Relaxed surfaces of MgGe2P2Cl2 (R-3m)

Miller indices refer to the conventional cell with roughly a = 3.6 Å, c = 41.5 Å. A slab's termination, or an adsorbate's site, needn't be the most stable one. Unless it was free, the lattice is the bulk crystal's, which may come from another functional.

A (0001) slab (2 Cl, 2 Ge, 1 Mg and 2 P atoms), relaxed in r2SCAN+rVV10 with the first 2 atoms held:
7
Lattice="3.6224 0 0 -1.8112 3.1371 0 0 0 24.8499" pbc="T T F"
P 0 0 13.157
Ge 0 2.091 14.203
Cl 0 0 7.138
Mg 1.811 1.046 8.508
Cl 0 2.091 9.876
Ge 0 2.091 16.643
P 1.811 1.046 17.686

A (0 1 -1 11) slab (10 Cl, 10 Ge, 5 Mg and 10 P atoms), relaxed in r2SCAN+rVV10:
35
Lattice="3.6224 0 0 1.8112 17.9589 0 0 0 26.0566" pbc="T T F"
P 1.811 7.414 7.384
Ge 1.811 9.788 7.736
Cl 1.811 1.484 7.887
Cl 3.622 16.146 8.107
Mg 1.811 17.953 8.321
Ge 3.622 6.991 8.791
P 3.622 10.659 8.934
P 3.622 4.783 9.523
Ge 3.622 8.815 10.39
Cl 1.811 14.083 10.528
Mg 3.622 15.797 10.583
Cl 1.811 17.532 10.719
Ge 1.811 4.952 11.008
P 1.811 2.813 11.949
P 1.811 9.019 11.855
Ge 1.811 6.807 12.631
Cl 3.622 12.105 12.971
Mg 1.811 13.815 13.028
Cl 3.622 15.526 13.086
Ge 3.622 2.865 13.426
P 3.622 6.858 14.108
P 3.622 0.652 14.202
Ge 3.622 4.719 15.049
Cl 1.811 10.098 15.338
Mg 3.622 11.834 15.473
Cl 1.811 13.548 15.528
Ge 1.811 0.857 15.667
P 1.811 4.889 16.534
P 3.622 16.972 17.123
Ge 1.811 2.681 17.265
Mg 1.811 9.678 17.735
Cl 3.622 11.485 17.949
Cl 3.622 8.188 18.17
Ge 1.811 17.843 18.32
P 3.622 2.258 18.673

A (1 0 -1 19) slab (12 Cl, 12 Ge, 6 Mg and 12 P atoms), relaxed in r2SCAN+rVV10 with the first 19 atoms held:
42
Lattice="3.6224 0 0 -1.8112 24.186 0 0 0 27.1442" pbc="T T F"
P 0 5.225 12.087
Ge 1.811 3.77 12.349
Cl 1.811 11.38 12.389
Mg 1.811 13.878 12.458
Cl 1.811 16.376 12.527
Ge 1.811 23.986 12.566
P 0 22.531 12.829
P 1.811 7.802 13.876
Ge 0 6.347 14.138
Cl 0 13.957 14.178
Mg 0 16.455 14.247
Cl 0 18.953 14.316
Ge 1.811 2.377 14.355
P 0 0.922 14.618
P 0 10.379 15.665
Ge 1.811 8.924 15.927
Cl 1.811 16.534 15.967
Mg 1.811 19.032 16.036
Ge 0 4.954 16.144
Cl 0 8.104 7.446
Mg 1.811 8.747 8.853
Cl 1.811 11.211 8.931
P 1.811 23.325 9.235
P 1.811 18.681 9.519
Ge 0 19.95 9.793
P 1.811 2.544 10.275
Ge 0 22.314 10.395
Ge 0 1.092 10.557
Cl 0 8.801 10.657
Mg 0 11.284 10.666
Cl 0 13.789 10.736
Cl 1.811 21.528 16.02
P 1.811 3.505 16.425
Cl 0 19.126 17.769
Mg 0 21.592 17.831
Ge 1.811 7.639 17.938
Ge 0 10.602 18.096
P 0 6.187 18.217
Ge 0 12.966 18.697
P 1.811 14.235 18.972
Cl 1.811 22.237 19.232
P 1.811 9.594 19.258

A (01-18) slab (10 Cl, 10 Ge, 5 Mg and 10 P atoms), relaxed in r2SCAN+rVV10 with the first 14 atoms held:
35
Lattice="3.6224 0 0 0 16.1306 0 0 0 27.303" pbc="T T F"
P 1.811 2.953 12.096
Ge 1.811 15.017 12.076
Cl 0 9.708 12.524
Mg 1.811 7.996 12.709
Cl 0 6.284 12.894
Ge 1.811 0.974 13.342
P 1.811 13.039 13.322
P 0 1.326 14.779
Ge 0 13.39 14.758
Cl 1.811 8.081 15.207
Mg 0 6.369 15.391
Cl 1.811 4.657 15.576
P 0 11.412 16.004
Ge 0 15.478 16.025
Cl 0 12.964 6.959
Cl 0 9.702 7.523
Mg 1.811 11.52 7.546
Ge 1.811 2.989 7.921
P 1.811 0.582 7.985
P 0 4.066 8.941
Ge 0 0.433 9.446
Mg 0 9.618 10.026
Cl 1.811 11.357 9.967
Cl 1.811 7.91 10.189
P 0 14.577 10.647
Ge 0 2.503 10.694
Ge 1.811 11.868 17.403
P 1.811 15.939 17.449
Cl 0 6.486 17.903
Mg 1.811 4.682 18.019
Ge 1.811 13.943 18.639
Cl 0 3.28 18.695
P 1.811 10.312 19.162
P 0 13.791 20.1
Ge 0 11.389 20.181
